Relaxed point defects in Ir3Y13O24 (R-3)

Each is one defect in a periodic cell, named by the atoms that it adds and removes. Nearby atoms may have rearranged, and its site needn't be the most stable one. Unless it was free, the lattice is the bulk crystal's, which may come from another functional.

One Y vacancy (Ir6O48Y25, charge -3), loosely relaxed in r2SCAN:
79
Lattice="-4.8793 -8.4511 0 -9.7585 0 0 0 -5.6341 -13.3298" pbc="T T T"
Y -7.327 -8.056 -13.164
Y -4.032 -10.774 -13.138
Y -3.327 -6.533 -13.139
O -11.514 -11.018 -13.021
O -9.121 -12.894 -12.874
O -8.676 -9.854 -12.831
O -5.483 -12.331 -12.506
O -1.18 -7.064 -12.355
O -7.936 -5.923 -12.381
Ir -9.824 -11.243 -11.789
O -3.907 -10.072 -11.138
O -6.891 -8.101 -11.043
O -3.586 -6.802 -11
O -10.933 -12.645 -10.728
O -8.156 -11.502 -10.65
O -10.45 -9.597 -10.664
Y -11.259 -7.421 -10.165
Y -7.484 -5.95 -10.189
Y -4.887 -8.456 -10.04
Y -12.169 -10.889 -9.796
Y -8.19 -9.48 -9.81
Y -3.979 -4.959 -9.788
O -9.102 -7.313 -9.298
O -8.484 -4.245 -9.074
O -5.64 -6.495 -9.038
O -1.92 -5.525 -9.032
O -6.181 -9.701 -8.864
O -2.889 -8.714 -8.946
Ir -9.763 -5.649 -8.183
O -11.575 -10.905 -7.626
O -8.595 -9.885 -7.641
O -4.277 -4.558 -7.631
O -10.817 -7.068 -7.062
O -8.008 -5.948 -7.093
O -10.384 -4.053 -7.012
Y -6.39 -10.402 -6.902
Y -5.773 -6.188 -6.884
Y -12.197 -8.842 -6.82
Y -2.44 -5.266 -6.571
Y -8.176 -3.749 -6.575
Ir -4.886 -2.832 -6.629
Y -8.862 -7.986 -6.491
O -3.816 -7.082 -6.152
O -13.972 -10.1 -6.134
O -6.623 -8.241 -6.102
O -6.075 -4.312 -5.676
O -3.031 -3.147 -5.686
O -10.4 -9.531 -5.639
Ir -4.879 -8.47 -5.046
O -11.754 -5.346 -4.355
O -8.475 -4.074 -4.352
O -9.01 -7.534 -4.327
O -5.996 -9.877 -3.977
O -12.828 -8.73 -4.019
O -5.54 -6.788 -3.985
Y -2.556 -3.225 -3.551
Y -10.574 -9.076 -3.515
Y -6.381 -4.653 -3.525
Y -9.749 -5.641 -3.361
Y -3.377 -6.643 -3.18
Y -8.924 -2.227 -3.178
Y -7.196 -8.073 -3.142
O -4.221 -4.502 -2.705
O -6.669 -2.561 -2.698
O -3.747 -1.419 -2.719
O -11.007 -7.223 -2.361
O -10.489 -3.763 -2.366
O -7.754 -5.942 -2.312
Ir -4.875 -2.815 -1.642
O -13.427 -7.047 -1.067
O -6.755 -8.167 -1.011
O -9.095 -1.805 -1.036
O -3.132 -3.026 -0.573
O -5.972 -4.164 -0.528
O -5.529 -1.191 -0.543
Y -11.319 -7.537 -0.195
Y -10.65 -3.328 -0.189
Ir -4.883 -8.445 -0.072
Y -7.304 -6.023 -0.089

One Ir vacancy (Ir5O48Y26, charge -3), relaxed in r2SCAN:
79
Lattice="-4.8793 -8.4511 0 -9.7585 0 0 0 -5.6341 -13.3298" pbc="T T T"
Ir -9.757 -5.633 -13.305
Y -4.007 -10.761 -13.116
Y -7.31 -8.052 -13.125
Y -3.314 -6.543 -13.119
O -9.1 -12.913 -12.882
O -11.509 -11.011 -12.882
O -8.657 -9.874 -12.878
O -5.514 -12.352 -12.273
O -1.179 -7.052 -12.276
O -7.937 -5.947 -12.284
Ir -9.756 -11.267 -11.793
O -4.134 -10.295 -11.006
O -6.843 -8.17 -11.016
O -3.655 -6.885 -11.01
O -10.887 -12.663 -10.743
O -7.985 -11.549 -10.737
O -10.398 -9.592 -10.737
Y -5.663 -11.998 -9.991
Y -4.878 -8.45 -9.982
Y -11.171 -7.359 -9.997
Y -7.554 -5.996 -10.014
Y -12.068 -10.868 -9.832
Y -8.253 -9.462 -9.836
Y -4.067 -5.019 -9.834
O -9.044 -7.438 -9.366
O -1.917 -5.344 -9.37
O -8.541 -4.119 -9.366
O -6.145 -10.045 -8.983
O -2.861 -8.749 -8.981
O -5.633 -6.551 -8.984
O -11.628 -10.995 -7.665
O -8.587 -9.783 -7.668
O -4.181 -4.572 -7.668
O -10.925 -7.14 -7.132
O -7.878 -5.89 -7.103
O -0.723 -3.869 -7.142
Y -6.483 -10.342 -6.807
Y -12.198 -8.894 -6.804
Y -5.717 -6.113 -6.806
Ir -9.757 -11.267 -6.683
Y -8.916 -7.772 -6.671
Y -2.271 -5.293 -6.673
Y -8.332 -3.833 -6.672
O -14.021 -10.068 -6.119
O -6.588 -8.178 -6.12
O -3.787 -7.103 -6.116
O -10.399 -9.571 -5.652
O -6.023 -4.218 -5.653
O -3.089 -3.109 -5.655
Ir -4.879 -8.449 -5.017
O -9.029 -7.502 -4.371
O -11.737 -5.331 -4.377
O -8.507 -4.065 -4.374
O -6.026 -9.878 -3.974
O -12.827 -8.73 -3.974
O -5.541 -6.743 -3.972
Y -10.564 -9.061 -3.553
Y -6.385 -4.618 -3.556
Y -2.564 -3.219 -3.556
Y -9.757 -5.633 -3.347
Y -7.21 -8.052 -3.18
Y -3.368 -6.628 -3.181
Y -8.937 -2.217 -3.181
O -4.219 -4.489 -2.678
O -6.658 -2.551 -2.671
O -3.758 -1.409 -2.674
O -11.019 -7.213 -2.319
O -7.758 -5.934 -2.317
O -10.496 -3.75 -2.319
Ir -4.877 -2.817 -1.597
O -6.718 -8.146 -0.997
O -13.453 -7.01 -0.999
O -9.103 -1.745 -0.999
O -5.952 -4.2 -0.487
O -3.145 -3.059 -0.484
O -5.533 -1.193 -0.486
Y -11.333 -7.558 -0.136
Y -7.299 -6.038 -0.133
Y -10.635 -3.303 -0.134

One interstitial O atom (Ir6O49Y26, charge -3, atomic moments summing to 1 μB), relaxed in r2SCAN:
81
Lattice="-4.8793 -8.4511 0 -9.7585 0 0 0 -5.6341 -13.3298" pbc="T T T"
Ir -0.023 -5.657 -13.321
O -11.702 -10.91 -13.055
Y -4.115 -10.483 -13.098
Y -7.067 -8.117 -13.071
Y -3.533 -6.733 -13.07
O -9.167 -12.958 -12.826
O -8.597 -9.914 -12.809
O -5.555 -12.312 -12.338
O -4.889 -8.443 -12.326
O -1.222 -7.146 -12.343
O -7.895 -5.939 -12.336
Ir -9.777 -11.277 -11.719
O -4.046 -10.511 -10.878
O -7.064 -8.128 -10.867
O -3.485 -6.714 -10.866
O -10.934 -12.711 -10.686
O -10.415 -9.552 -10.668
O -7.755 -11.594 -10.506
Y -4.865 -8.445 -10.171
Y -11.22 -7.421 -10.169
Y -7.467 -6.04 -10.159
Y -5.623 -11.922 -10.13
Y -12.002 -10.893 -9.781
Y -8.269 -9.553 -9.799
Y -4.045 -4.931 -9.804
O -9.112 -7.316 -9.196
O -1.728 -5.379 -9.194
O -8.564 -4.259 -9.156
O -6.068 -10.017 -8.972
O -12.605 -8.743 -9.005
O -5.626 -6.552 -9.008
Ir -9.734 -5.646 -8.132
O -11.572 -10.942 -7.619
O -8.55 -9.856 -7.629
O -4.233 -4.559 -7.629
O -10.85 -7.018 -7.068
O -0.631 -3.989 -7.074
O -7.995 -5.908 -7.044
Y -12.21 -8.822 -6.854
Y -5.756 -6.165 -6.855
Y -6.391 -10.358 -6.847
Ir -4.867 -2.817 -6.624
Y -8.878 -7.97 -6.478
Y -2.436 -5.221 -6.482
Y -8.165 -3.723 -6.479
O -6.615 -8.22 -6.159
O -3.8 -7.056 -6.155
O -13.95 -10.076 -6.144
O -10.431 -9.51 -5.668
O -6.051 -4.28 -5.661
O -3.008 -3.107 -5.668
Ir -4.879 -8.447 -5.056
O -9.042 -7.513 -4.345
O -11.754 -5.309 -4.347
O -8.49 -4.073 -4.343
O -5.965 -9.857 -3.974
O -12.879 -8.672 -3.974
O -5.577 -6.807 -3.978
Y -10.635 -8.992 -3.482
Y -6.421 -4.694 -3.471
Y -2.499 -3.198 -3.476
Y -9.767 -5.633 -3.366
Y -7.23 -8.11 -3.107
Y -3.427 -6.588 -3.115
Y -8.891 -2.196 -3.11
O -4.229 -4.483 -2.86
O -6.675 -2.546 -2.883
O -3.781 -1.399 -2.883
O -10.388 -3.745 -2.357
O -11.092 -7.108 -2.35
O -7.828 -6.043 -2.331
Ir -4.9 -2.799 -1.862
O -6.782 -8.245 -0.957
O -3.81 -6.989 -1.002
O -9.015 -1.757 -0.959
O -6.07 -4.29 -0.933
O -3.036 -3.011 -0.939
O -5.62 -1.065 -0.918
Y -11.415 -7.432 -0.186
Y -7.367 -6.126 -0.169
Y -10.574 -3.356 -0.191

One interstitial Y atom (Ir6O48Y27, charge +3), relaxed in r2SCAN:
81
Lattice="-4.8793 -8.4511 0 -9.7585 0 0 0 -5.6341 -13.3298" pbc="T T T"
Y -3.952 -10.988 -13.292
Y -7.535 -7.988 -13.292
Y -3.149 -6.383 -13.291
O -9.049 -12.87 -12.918
O -11.498 -11.085 -12.922
O -8.727 -9.852 -12.916
O -5.525 -12.347 -12.381
O -1.185 -7.065 -12.382
O -7.927 -5.945 -12.383
Ir -9.758 -11.268 -11.802
Y -4.875 -8.453 -11.655
O -4.115 -10.393 -11.077
O -6.936 -8.145 -11.076
O -3.583 -6.822 -11.073
O -10.868 -12.69 -10.741
O -7.972 -11.519 -10.74
O -10.435 -9.598 -10.738
Y -5.704 -11.898 -10.214
Y -11.241 -7.445 -10.213
Y -7.45 -6.012 -10.216
Y -12.066 -10.89 -9.841
Y -8.275 -9.46 -9.843
Y -4.053 -5.006 -9.844
O -9.081 -7.307 -9.321
O -1.786 -5.384 -9.319
O -8.647 -4.213 -9.317
O -6.174 -10.081 -8.985
O -12.581 -8.76 -8.982
O -5.643 -6.511 -8.982
Y -4.883 -8.45 -8.406
Ir -9.758 -5.636 -8.257
O -11.589 -10.959 -7.674
O -8.573 -9.839 -7.675
O -4.232 -4.557 -7.676
O -10.789 -7.051 -7.143
O -8.018 -5.82 -7.138
O -0.709 -4.035 -7.141
Y -6.608 -10.521 -6.766
Y -11.982 -8.915 -6.767
Y -5.805 -5.917 -6.767
Ir -9.758 -11.268 -6.687
O -4.305 -9.95 -6.559
O -6.462 -8.199 -6.562
O -3.867 -7.202 -6.552
Y -8.8 -7.901 -6.539
Y -2.439 -5.334 -6.539
Y -8.278 -3.672 -6.538
O -10.236 -9.548 -5.617
O -6.129 -4.09 -5.615
O -3.15 -3.263 -5.618
Ir -4.88 -8.451 -5.276
O -8.916 -7.514 -4.365
O -11.805 -5.423 -4.366
O -8.552 -3.967 -4.365
O -6.073 -9.873 -4.229
O -12.812 -8.775 -4.228
O -5.512 -6.708 -4.228
Y -10.483 -9.117 -3.508
Y -6.38 -4.523 -3.506
Y -2.653 -3.266 -3.508
Y -9.758 -5.635 -3.365
Y -7.105 -8.006 -3.221
Y -3.38 -6.747 -3.223
Y -9.032 -2.152 -3.221
O -4.246 -4.561 -2.501
O -6.704 -2.494 -2.501
O -3.685 -1.398 -2.5
O -10.964 -7.303 -2.364
O -7.713 -5.847 -2.362
O -10.6 -3.756 -2.363
Ir -4.878 -2.819 -1.452
O -6.606 -8.007 -1.111
O -13.388 -7.181 -1.114
O -9.281 -1.721 -1.113
Y -11.239 -7.598 -0.191
Y -7.318 -5.937 -0.19
O -5.89 -4.067 -0.176
Y -10.716 -3.37 -0.191
O -3.295 -3.071 -0.167
O -5.452 -1.32 -0.169
Ir -4.879 -8.453 -0.042

O in place of one Y atom (Ir6O49Y25, charge -3), loosely relaxed in r2SCAN:
80
Lattice="-4.8793 -8.4511 0 -9.7585 0 0 0 -5.6341 -13.3298" pbc="T T T"
Y -4.023 -10.791 -13.164
Y -7.321 -8.082 -13.174
Y -3.314 -6.545 -13.176
O -11.505 -11.033 -13.072
O -9.108 -12.908 -12.889
O -8.664 -9.876 -12.855
O -5.486 -12.345 -12.529
O -1.189 -7.081 -12.369
O -7.936 -5.955 -12.388
Ir -9.828 -11.254 -11.818
O -3.872 -10.057 -11.177
O -6.886 -8.143 -11.047
O -3.595 -6.825 -11.027
O -10.957 -12.644 -10.771
O -10.438 -9.611 -10.669
O -8.201 -11.495 -10.638
Y -11.271 -7.44 -10.183
Y -7.489 -5.962 -10.202
Y -4.863 -8.434 -10.084
Y -12.176 -10.907 -9.812
Y -8.224 -9.477 -9.805
Y -3.977 -4.961 -9.799
O -9.132 -7.318 -9.337
O -6.109 -10.231 -9.09
O -5.615 -6.423 -9.099
O -8.497 -4.26 -9.087
O -2.907 -8.736 -8.952
O -1.927 -5.544 -9.047
O -6.301 -8.872 -8.419
Ir -9.775 -5.672 -8.197
O -11.573 -10.936 -7.639
O -8.594 -9.937 -7.637
O -4.267 -4.595 -7.628
O -10.824 -7.099 -7.08
O -8.004 -5.992 -7.137
O -10.391 -4.087 -6.992
Y -5.773 -6.253 -6.931
Y -6.406 -10.437 -6.824
Y -12.199 -8.874 -6.818
Y -2.445 -5.303 -6.564
Y -8.173 -3.792 -6.596
Ir -4.89 -2.876 -6.634
Y -8.862 -8.017 -6.497
O -13.988 -10.125 -6.152
O -3.829 -7.116 -6.156
O -6.702 -8.247 -5.904
O -10.396 -9.567 -5.654
O -6.078 -4.384 -5.711
O -3.037 -3.176 -5.667
Ir -4.877 -8.5 -5.029
O -11.756 -5.373 -4.353
O -8.467 -4.102 -4.371
O -9.056 -7.55 -4.342
O -12.799 -8.761 -4.064
O -5.978 -9.932 -3.984
O -5.504 -6.824 -3.952
Y -6.368 -4.686 -3.553
Y -10.577 -9.101 -3.528
Y -2.55 -3.258 -3.526
Y -9.749 -5.665 -3.368
Y -7.206 -8.101 -3.21
Y -3.363 -6.679 -3.175
Y -8.906 -2.261 -3.186
O -4.218 -4.537 -2.702
O -6.663 -2.598 -2.713
O -3.745 -1.44 -2.739
O -11.003 -7.252 -2.36
O -10.47 -3.788 -2.372
O -7.746 -5.968 -2.349
Ir -4.871 -2.838 -1.66
O -6.743 -8.189 -1.057
O -13.418 -7.078 -1.067
O -9.085 -1.822 -1.047
O -3.117 -3.04 -0.61
O -5.523 -1.214 -0.557
O -5.965 -4.182 -0.544
Y -11.312 -7.56 -0.193
Y -10.64 -3.345 -0.203
Ir -4.881 -8.467 -0.085
Y -7.297 -6.043 -0.136

O in place of one Y atom (Ir6O49Y25, charge -5), loosely relaxed in r2SCAN:
80
Lattice="-4.8793 -8.4511 0 -9.7585 0 0 0 -5.6341 -13.3298" pbc="T T T"
Ir -4.803 -13.788 -13.276
Y -3.712 -10.598 -13.161
Y -7.594 -8.033 -13.124
Y -2.719 -6.786 -13.02
O -9.112 -12.901 -12.927
O -5.469 -11.94 -12.612
O -11.548 -11.284 -12.501
O -8.536 -9.949 -12.471
O -11.391 -8.342 -12.189
O -7.901 -5.831 -12.236
Ir -9.713 -11.395 -11.598
O -1.084 -5.786 -11.611
O -4.132 -10.412 -11.006
O -6.833 -8.107 -11.003
O -3.662 -6.906 -10.992
O -7.869 -11.721 -10.641
O -10.823 -12.826 -10.502
Y -5.673 -12.203 -10.443
Y -11.137 -7.626 -10.3
O -10.241 -9.891 -10.215
Y -4.825 -8.536 -10.055
Y -7.38 -6.082 -10.109
Y -12.07 -10.976 -9.887
Y -8.122 -9.592 -9.912
Y -3.986 -5.136 -9.789
O -8.648 -4.301 -9.298
O -9.039 -7.395 -9.242
O -6.073 -10.196 -9.057
O -12.631 -8.83 -9.001
O -1.855 -5.449 -9.031
O -5.565 -6.712 -8.918
Ir -9.747 -5.706 -8.201
O -11.592 -11.014 -7.66
O -8.502 -9.927 -7.694
O -4.274 -4.617 -7.637
O -7.94 -5.923 -7.206
O -10.804 -7.078 -7.079
O -10.361 -4.086 -7.06
Y -6.392 -10.446 -6.93
Y -12.18 -8.891 -6.888
Y -5.747 -6.197 -6.809
Ir -4.863 -2.856 -6.683
Y -8.838 -8.019 -6.58
Y -2.438 -5.288 -6.574
Y -8.177 -3.762 -6.517
O -6.606 -8.286 -6.271
O -13.969 -10.109 -6.23
O -3.769 -7.115 -6.238
O -10.376 -9.541 -5.726
O -6.055 -4.279 -5.681
O -3.006 -3.158 -5.719
Ir -4.888 -8.475 -5.145
O -9.003 -7.502 -4.446
O -2.061 -5.364 -4.411
O -8.509 -4.089 -4.418
O -12.877 -8.685 -4.092
O -5.588 -6.795 -4.104
O -6.037 -9.81 -4.049
Y -10.621 -9.045 -3.565
Y -6.439 -4.613 -3.518
Y -2.593 -3.198 -3.512
Y -9.813 -5.591 -3.42
Y -3.421 -6.625 -3.221
Y -7.252 -8.059 -3.15
Y -9.028 -2.184 -3.087
O -6.789 -2.504 -3
O -4.265 -4.5 -2.781
O -3.766 -1.36 -2.77
O -10.511 -3.718 -2.533
O -11.005 -7.186 -2.429
O -7.841 -5.961 -2.403
Ir -5.067 -2.758 -1.821
O -6.596 -8.023 -1.054
O -13.308 -6.904 -1.112
O -9.025 -1.369 -1.097
O -6.276 -4.031 -0.809
O -5.841 -1.225 -0.759
O -3.516 -2.982 -0.64
Y -11.256 -7.609 -0.245
Y -7.403 -5.938 -0.239

O in place of one Y atom (Ir6O49Y25, charge -4, atomic moments summing to 0.9 μB), loosely relaxed in r2SCAN:
80
Lattice="-4.8793 -8.4511 0 -9.7585 0 0 0 -5.6341 -13.3298" pbc="T T T"
Y -7.427 -8.098 -13.216
Y -3.165 -6.836 -13.146
O -9.092 -12.833 -12.975
Y -3.721 -10.423 -13.034
O -8.511 -9.926 -12.658
O -11.494 -11.19 -12.629
O -5.527 -12.397 -12.321
O -0.965 -6.753 -12.316
O -7.915 -5.899 -12.327
O -3.035 -8.667 -11.829
Ir -9.7 -11.291 -11.689
O -6.822 -8.087 -11.069
O -3.625 -6.537 -10.976
O -4.244 -10.583 -10.865
O -10.863 -12.725 -10.614
O -7.875 -11.562 -10.638
O -10.294 -9.7 -10.443
Y -11.302 -7.588 -10.416
Y -4.723 -8.445 -10.252
Y -7.389 -6.046 -10.175
Y -5.704 -11.97 -10.129
Y -12.066 -10.894 -9.902
Y -8.163 -9.446 -9.881
Y -4.039 -4.927 -9.741
O -9.082 -7.343 -9.327
O -1.748 -5.498 -9.281
O -8.598 -4.306 -9.254
O -6.103 -10.014 -9
O -2.903 -8.765 -8.988
O -5.583 -6.613 -8.988
Ir -9.749 -5.707 -8.234
O -11.577 -10.983 -7.693
O -8.533 -9.863 -7.674
O -4.194 -4.604 -7.571
O -7.976 -5.946 -7.164
O -0.672 -4.026 -7.196
O -10.836 -7.052 -7.09
Y -6.423 -10.381 -6.868
Y -12.208 -8.861 -6.884
Y -5.743 -6.204 -6.87
Ir -4.854 -2.837 -6.67
Y -8.196 -3.767 -6.589
Y -8.876 -7.98 -6.513
Y -2.407 -5.265 -6.443
O -13.966 -10.124 -6.164
O -6.632 -8.237 -6.17
O -3.781 -7.088 -6.2
O -10.414 -9.541 -5.707
O -6.068 -4.28 -5.742
O -3.009 -3.131 -5.659
Ir -4.874 -8.46 -5.106
O -8.482 -4.129 -4.455
O -9.045 -7.506 -4.373
O -11.761 -5.367 -4.302
O -12.837 -8.671 -4.096
O -6.014 -9.818 -4.02
O -5.552 -6.8 -4.048
Y -10.628 -9.065 -3.557
Y -6.408 -4.63 -3.594
Y -2.489 -3.202 -3.384
Y -9.753 -5.61 -3.284
Y -7.234 -8.071 -3.163
Y -8.961 -2.216 -3.203
Y -3.417 -6.622 -3.123
O -4.3 -4.483 -2.904
O -3.81 -1.365 -2.817
O -6.782 -2.567 -2.708
O -10.343 -3.705 -2.492
O -7.723 -5.945 -2.357
O -11.045 -7.242 -2.35
Ir -4.911 -2.822 -1.764
O -8.858 -1.284 -1.208
O -3.04 -3.106 -1.076
O -6.66 -8.165 -1.047
O -13.419 -6.847 -0.968
O -5.9 -4.156 -0.535
O -5.486 -1.276 -0.498
Y -11.26 -7.563 -0.176
Y -7.267 -6.022 -0.165
Ir -4.805 -8.34 -0.053

O in place of one Ir atom (Ir5O49Y26, charge -3), loosely relaxed in r2SCAN:
80
Lattice="-4.8793 -8.4511 0 -9.7585 0 0 0 -5.6341 -13.3298" pbc="T T T"
Y -4.051 -10.707 -13.142
Y -7.26 -8.004 -13.142
Y -3.276 -6.54 -13.091
O -11.44 -10.984 -12.766
O -8.674 -9.945 -12.765
O -9.147 -12.872 -12.732
O -5.688 -11.903 -12.309
O -11.055 -7.444 -12.261
O -7.565 -5.968 -12.299
O -1.22 -6.024 -11.831
Ir -9.762 -11.264 -11.605
O -4.077 -10.305 -10.933
O -6.88 -8.213 -10.946
O -3.673 -6.916 -10.922
O -10.889 -12.643 -10.484
O -8.016 -11.578 -10.483
O -10.401 -9.596 -10.474
Y -5.731 -11.916 -10.23
Y -7.425 -6.017 -10.211
Y -11.261 -7.436 -10.073
Y -4.889 -8.481 -9.945
Y -12.075 -10.869 -9.769
Y -8.261 -9.479 -9.795
Y -4.072 -5.047 -9.791
O -9.081 -7.313 -9.253
O -8.657 -4.232 -9.286
O -1.861 -5.354 -9.102
O -6.123 -10.089 -8.965
O -5.643 -6.598 -8.955
O -2.912 -8.736 -8.899
Ir -9.759 -5.634 -8.212
O -11.597 -10.932 -7.621
O -8.543 -9.853 -7.644
O -4.286 -4.58 -7.646
O -7.996 -5.879 -7.162
O -10.836 -7.045 -7.149
O -0.627 -4.009 -7.1
Y -6.406 -10.379 -6.834
Y -12.203 -8.833 -6.783
Y -5.767 -6.157 -6.823
Ir -9.757 -11.272 -6.676
Y -8.858 -7.948 -6.557
Y -2.447 -5.251 -6.579
Y -8.192 -3.716 -6.525
O -13.971 -10.093 -6.181
O -6.615 -8.219 -6.197
O -3.793 -7.053 -6.193
O -10.374 -9.509 -5.713
O -6.074 -4.252 -5.708
O -3.026 -3.151 -5.745
Ir -4.869 -8.449 -5.102
O -8.999 -7.501 -4.433
O -11.741 -5.345 -4.434
O -8.484 -4.038 -4.401
O -5.969 -9.867 -4.056
O -12.843 -8.699 -4.062
O -5.528 -6.777 -4.054
Y -10.556 -9.05 -3.569
Y -6.358 -4.621 -3.552
Y -2.544 -3.206 -3.604
Y -9.743 -5.64 -3.459
Y -7.216 -8.072 -3.181
Y -3.361 -6.589 -3.165
Y -8.885 -2.214 -3.168
O -4.22 -4.461 -2.873
O -6.61 -2.517 -2.858
O -3.733 -1.433 -2.908
O -10.512 -3.801 -2.453
O -10.956 -7.212 -2.43
O -7.769 -5.883 -2.44
Ir -4.843 -2.791 -1.759
O -7.053 -8.121 -1.105
O -13.261 -6.713 -1.074
O -8.964 -2.048 -1.075
O -5.954 -4.123 -0.656
O -3.128 -3.045 -0.624
O -5.452 -1.186 -0.621
Y -7.359 -6.073 -0.254
Y -10.548 -3.405 -0.323
Y -11.337 -7.481 -0.24

Y in place of one O atom (Ir6O47Y27, charge +1), loosely relaxed in r2SCAN:
80
Lattice="-4.8793 -8.4511 0 -9.7585 0 0 0 -5.6341 -13.3298" pbc="T T T"
Ir -9.704 -5.621 -13.283
Y -7.342 -8.026 -13.157
Y -4.164 -10.812 -13.017
O -11.661 -10.969 -12.925
O -9.011 -12.895 -12.711
O -8.714 -9.835 -12.572
O -7.858 -5.954 -12.396
O -1.129 -7.136 -12.258
O -6.205 -11.474 -11.807
Y -1.913 -5.071 -11.796
Ir -9.636 -11.317 -11.462
O -3.556 -6.768 -11.053
O -6.816 -8.104 -10.999
O -3.988 -10.343 -10.833
O -10.915 -12.771 -10.687
O -10.354 -9.599 -10.519
Y -7.462 -6.033 -10.247
Y -4.821 -8.382 -10.028
Y -11.175 -7.614 -10.02
Y -5.422 -11.65 -9.757
Y -8.205 -9.423 -9.832
Y -11.925 -10.922 -9.744
Y -4.227 -5.042 -9.687
O -1.651 -5.285 -9.575
O -9.031 -7.353 -9.262
O -8.451 -4.234 -9.131
O -5.661 -6.565 -8.971
O -6.129 -9.852 -8.891
O -2.906 -8.735 -8.924
Ir -9.735 -5.641 -8.288
O -8.565 -9.861 -7.662
O -11.595 -10.908 -7.596
O -4.241 -4.577 -7.607
O -10.906 -7.021 -7.295
O -0.715 -3.949 -7.336
O -8.133 -5.919 -7.046
Y -12.253 -8.838 -6.765
Y -5.818 -6.185 -6.798
Y -6.473 -10.321 -6.732
Ir -4.894 -2.81 -6.648
Y -8.927 -7.983 -6.481
Y -2.456 -5.255 -6.471
Y -8.22 -3.716 -6.531
O -3.834 -7.055 -6.16
O -14.01 -10.106 -6.117
O -6.68 -8.189 -6.113
O -10.431 -9.514 -5.66
O -6.113 -4.266 -5.734
O -3.049 -3.149 -5.677
Ir -4.913 -8.445 -5.055
O -2.07 -5.361 -4.372
O -8.555 -4.09 -4.403
O -9.044 -7.571 -4.319
O -6.054 -9.853 -4.018
O -12.885 -8.692 -4.005
O -5.574 -6.777 -4.011
Y -6.419 -4.652 -3.606
Y -10.627 -9.039 -3.485
Y -2.619 -3.214 -3.527
Y -9.834 -5.645 -3.419
Y -8.956 -2.256 -3.213
Y -7.218 -8.051 -3.106
Y -3.431 -6.624 -3.095
O -6.619 -2.566 -2.9
O -4.287 -4.488 -2.743
O -3.722 -1.361 -2.557
O -7.838 -5.946 -2.434
O -10.625 -3.821 -2.383
O -11.068 -7.17 -2.316
Ir -4.948 -2.834 -1.699
O -8.99 -2.219 -1.12
O -13.525 -6.965 -0.947
O -6.795 -8.054 -0.815
O -6.056 -4.181 -0.692
O -5.673 -1.14 -0.693
O -3.31 -3.152 -0.449
Y -7.552 -5.728 -0.333
Y -10.68 -3.402 -0.191
Y -11.337 -7.398 -0.141
Y -3.579 -1.034 -0.102

Y in place of one O atom (Ir6O47Y27, charge +3), loosely relaxed in r2SCAN:
80
Lattice="-4.8793 -8.4511 0 -9.7585 0 0 0 -5.6341 -13.3298" pbc="T T T"
Ir -4.838 -13.885 -13.234
Y -7.346 -8.03 -13.184
Y -3.944 -10.724 -13.11
O -8.986 -12.874 -12.855
O -8.679 -9.906 -12.851
O -11.42 -10.97 -12.721
O -7.889 -5.908 -12.386
O -1.085 -6.986 -12.252
Ir -9.668 -11.281 -11.692
Y -2.023 -5.075 -11.705
O -3.556 -6.727 -11.103
O -6.876 -8.125 -11.025
O -4.239 -10.438 -10.947
O -10.873 -12.696 -10.701
O -7.761 -11.593 -10.675
O -10.318 -9.624 -10.606
Y -7.48 -6.021 -10.241
Y -4.856 -8.369 -10.078
Y -11.139 -7.627 -10.012
Y -12.027 -10.908 -9.826
Y -8.177 -9.451 -9.761
Y -4.227 -4.983 -9.664
Y -5.563 -11.673 -9.636
O -1.607 -5.372 -9.568
O -9.007 -7.364 -9.233
O -8.495 -4.212 -9.16
O -2.916 -8.8 -9.046
O -5.65 -6.545 -9.014
O -6.08 -9.79 -8.819
Ir -9.722 -5.66 -8.283
O -11.565 -10.927 -7.695
O -8.538 -9.873 -7.632
O -4.214 -4.596 -7.598
O -0.735 -3.949 -7.358
O -10.914 -7.056 -7.348
O -8.11 -5.922 -7.054
Y -12.248 -8.869 -6.839
Y -5.81 -6.223 -6.825
Y -6.468 -10.319 -6.655
Ir -4.885 -2.825 -6.672
Y -8.2 -3.717 -6.565
Y -8.935 -7.981 -6.5
Y -2.447 -5.275 -6.455
O -3.812 -7.085 -6.167
O -13.983 -10.111 -6.128
O -6.694 -8.185 -6.024
O -6.105 -4.283 -5.798
O -10.451 -9.537 -5.689
O -3.072 -3.171 -5.636
Ir -4.879 -8.46 -5.051
O -8.508 -4.072 -4.416
O -9.068 -7.584 -4.336
O -2.041 -5.355 -4.343
O -6.027 -9.899 -4.04
O -12.85 -8.717 -4.014
O -5.524 -6.776 -4.018
Y -6.362 -4.626 -3.692
Y -10.623 -9.068 -3.518
Y -2.578 -3.236 -3.498
Y -9.793 -5.643 -3.438
Y -7.204 -8.075 -3.249
Y -8.929 -2.249 -3.202
Y -3.395 -6.646 -3.123
O -4.263 -4.51 -2.68
O -6.625 -2.615 -2.738
O -3.747 -1.398 -2.59
O -7.759 -5.939 -2.512
O -10.511 -3.8 -2.36
O -11.032 -7.188 -2.322
Ir -4.907 -2.865 -1.628
O -9.058 -1.888 -1.072
O -6.76 -8.05 -0.871
O -13.414 -6.911 -0.927
O -5.641 -1.163 -0.636
Y -7.404 -5.844 -0.499
O -5.945 -4.219 -0.486
O -3.126 -3.138 -0.541
Y -11.282 -7.478 -0.176
Y -10.583 -3.275 -0.231
Y -3.528 -1.023 -0.175
